Relaxed point defects in MgSiAsP (I212121)

Each is one defect in a periodic cell, named by the atoms that it adds and removes. Nearby atoms may have rearranged, and its site needn't be the most stable one. Unless it was free, the lattice is the bulk crystal's, which may come from another functional.

One interstitial Cu atom (As12CuMg12P12Si12, charge -1), relaxed in r2SCAN:
49
Lattice="-2.8903 -8.7807 -5.218 2.8903 -8.7807 5.218 -11.5612 0 0" pbc="T T T"
Si -5.793 -10.286 -4.018
Si -11.565 -10.221 -3.975
Mg -8.673 -7.304 -3.979
Mg -2.927 -7.258 -3.954
As -10.31 -11.699 -2.616
As -12.814 -8.767 -2.621
As -6.994 -8.733 -2.635
As -10.327 -5.827 -2.63
As -4.432 -5.734 -2.477
As -4.554 -11.621 -2.409
Si -11.555 -13.17 -1.266
Mg -8.633 -10.238 -1.252
Si -11.538 -7.33 -1.278
Si -5.762 -7.253 -1.279
Si -5.739 -13.198 -1.214
Mg -2.841 -10.186 -1.155
Mg -8.725 -4.39 -1.193
Mg -2.653 -4.18 -0.982
P -10.132 -14.376 -0.007
P -4.286 -14.388 0.027
P -7.232 -12.011 -0.039
P -1.449 -11.985 -0.014
P -10.08 -8.51 -0.016
P -4.358 -8.492 -0.021
P -1.439 -6.208 0.007
P -7.222 -6.087 -0.01
P -10.175 -2.659 0.049
P -4.421 -2.625 -0.019
P -7.258 -0.211 -0.003
P -1.412 -0.215 -0.027
Cu -0.919 -2.528 0.495
Mg -5.757 -10.294 1.116
Si -8.697 -13.154 1.206
Mg -0.013 -10.221 1.155
Si -8.621 -7.324 1.233
Mg -5.77 -4.391 1.232
Si -2.854 -13.173 1.316
Si -2.901 -7.354 1.254
Mg -0.069 -4.612 1.408
As -9.928 -11.672 2.479
As -7.338 -8.789 2.54
As -4.189 -11.718 2.611
As -1.667 -8.814 2.601
As -4.102 -5.845 2.605
As -9.866 -5.931 2.651
Si -8.67 -10.246 3.844
Si -2.967 -10.219 3.962
Mg -5.793 -7.287 3.96
Mg -0.028 -7.349 3.995

One interstitial Cu atom (As12CuMg12P12Si12, atomic moments summing to 0.3 μB), relaxed in r2SCAN:
49
Lattice="-2.8903 -8.7807 -5.218 2.8903 -8.7807 5.218 -11.5612 0 0" pbc="T T T"
Si -11.567 -10.228 -3.95
Si -5.817 -10.232 -3.975
Mg -8.683 -7.307 -4
Mg -2.905 -7.271 -3.973
As -10.311 -11.696 -2.603
As -12.824 -8.768 -2.615
As -7.025 -8.726 -2.613
As -10.316 -5.84 -2.623
As -4.555 -11.639 -2.47
As -4.461 -5.777 -2.534
Si -11.551 -13.162 -1.253
Si -11.55 -7.323 -1.274
Si -5.766 -7.264 -1.273
Si -5.77 -13.209 -1.238
Mg -8.648 -10.237 -1.234
Mg -2.846 -10.204 -1.166
Mg -8.703 -4.399 -1.215
Mg -2.78 -4.29 -1.085
P -10.12 -14.359 0.004
P -4.307 -14.373 0.015
P -7.23 -12.001 -0.031
P -1.448 -11.985 -0.001
P -10.093 -8.502 -0.007
P -4.349 -8.492 -0.022
P -1.446 -6.182 0.011
P -7.217 -6.085 -0.01
P -10.151 -2.647 0.01
P -4.387 -2.631 0.004
P -7.249 -0.249 0.001
P -1.42 -0.214 -0.037
Cu -0.88 -2.463 0.496
Mg -5.749 -10.288 1.132
Si -8.682 -13.157 1.238
Mg 0.001 -10.237 1.185
Si -8.628 -7.311 1.23
Mg -5.781 -4.384 1.244
Si -2.871 -13.169 1.301
Si -2.899 -7.352 1.262
Mg -0.017 -4.61 1.38
As -7.321 -8.76 2.527
As -9.917 -11.681 2.56
As -4.178 -11.714 2.611
As -1.655 -8.814 2.601
As -4.127 -5.86 2.602
As -9.861 -5.931 2.674
Si -8.626 -10.195 3.824
Si -2.939 -10.237 3.958
Mg -5.78 -7.293 4
Mg -0.048 -7.337 3.987

One interstitial Cu atom (As32CuMg32P32Si32, charge +1), relaxed in r2SCAN:
129
Lattice="-11.5612 0 10.436 11.5612 0 10.436 0 11.7076 10.436" pbc="T T T"
Si 2.889 1.465 3.948
Si -2.891 1.493 3.988
Mg -0.002 4.391 3.985
P -1.45 0.264 5.218
P 4.339 0.27 5.203
P 1.442 2.663 5.206
Si 0.005 1.466 6.476
As -4.533 0.001 7.818
As 7.046 0.016 7.796
As -1.251 2.926 7.818
As 4.529 2.928 7.813
As 1.245 5.856 7.819
Mg -8.675 1.466 9.212
Mg -2.895 1.466 9.203
Mg 2.859 1.52 9.186
Mg 8.683 1.478 9.195
Si -5.781 4.387 9.163
Si -0.003 4.391 9.164
Si 5.78 4.393 9.159
Mg -2.868 7.267 9.191
Mg 2.893 7.315 9.202
Si 0.02 10.245 9.156
P -4.338 3.196 10.425
P 1.432 3.199 10.436
P 7.235 3.202 10.412
P -1.438 5.584 10.436
P 4.337 5.584 10.424
P 1.454 9.048 10.42
Mg -0.023 1.472 11.643
Mg 5.782 1.511 11.628
Mg 0.021 7.312 11.64
Mg -5.781 1.464 11.65
Si -2.891 4.388 11.685
Si 2.888 4.393 11.683
As -4.143 0.002 13.034
As 1.616 0.01 13.033
As 7.444 -0.001 13.013
As -7.42 2.926 13.035
As -1.649 2.93 13.038
As 4.136 2.919 13.024
As 9.914 2.914 13.031
As -4.139 5.862 13.029
As 1.645 5.852 13.036
As 7.416 5.856 13.032
As -1.62 8.77 13.032
As 4.139 8.779 13.033
As 1.645 11.706 13.036
Si -2.891 1.46 14.384
Si 2.888 1.463 14.378
Mg -5.777 4.389 14.41
Mg -0.002 4.392 14.415
Mg 5.774 4.391 14.406
Si -8.674 7.288 14.425
Si -2.889 7.319 14.381
Si 2.891 7.318 14.383
Si 8.669 7.315 14.383
Mg 5.778 10.245 14.411
Mg 0.006 10.252 14.422
Mg -5.782 10.246 14.526
P -1.442 0.263 15.64
P -4.336 2.667 15.636
P 1.445 2.66 15.634
P -1.447 6.122 15.636
P 4.335 6.112 15.635
P 10.115 6.119 15.643
P 1.441 8.516 15.638
P 7.218 8.512 15.637
P 4.332 0.28 15.654
P 7.207 2.671 15.655
P -7.209 6.113 15.655
P -4.335 8.503 15.654
Mg 2.881 10.251 16.846
Si -5.783 1.474 16.892
Si 0.002 1.464 16.899
Si 5.773 1.471 16.926
Mg -8.68 4.391 16.871
Mg -2.889 4.392 16.862
Mg 2.887 4.389 16.862
Mg 8.675 4.393 16.872
Si -5.776 7.312 16.927
Si -0.003 7.319 16.898
Si 5.78 7.306 16.892
Mg -2.894 10.243 16.879
As 1.258 0.006 18.246
As -1.246 2.931 18.242
As 1.245 5.851 18.24
As -1.26 8.776 18.244
As 4.509 8.763 18.231
As 4.517 2.931 18.261
As -4.518 5.851 18.259
As 7.028 5.854 18.252
As -7.031 8.784 18.254
As 10.301 8.788 18.262
As 1.256 11.7 18.261
Si 5.777 10.243 19.51
Si 0 4.391 19.598
Mg -2.888 7.318 19.647
Mg 2.876 7.302 19.634
Si -5.781 10.246 19.606
Si -0.022 10.242 19.592
P 1.41 9.024 20.841
P 7.252 9.074 20.838
P 4.297 11.416 20.83
P 10.148 11.464 20.841
P 1.444 3.201 20.866
P -1.446 5.581 20.865
P 4.326 5.58 20.851
P -4.337 9.045 20.859
P -7.226 11.446 20.861
P -1.454 11.441 20.858
Mg 0.021 1.472 22.095
Si -2.893 4.392 22.128
Si 2.89 4.389 22.129
Mg -5.783 7.32 22.084
Mg -0.024 7.311 22.097
Mg 5.775 7.272 22.073
Si -8.667 10.245 22.121
Si -2.898 10.245 22.122
Si 2.807 10.226 22.118
Si 8.75 10.262 22.117
Cu 5.775 10.26 22.184
As 1.643 5.868 23.467
As -1.65 8.784 23.473
As 4.114 8.784 23.452
Mg -0.008 10.236 24.86
P 1.446 8.516 26.092
Si -0.011 7.315 27.349
Mg -2.885 10.237 27.283
Mg 2.891 10.248 27.314
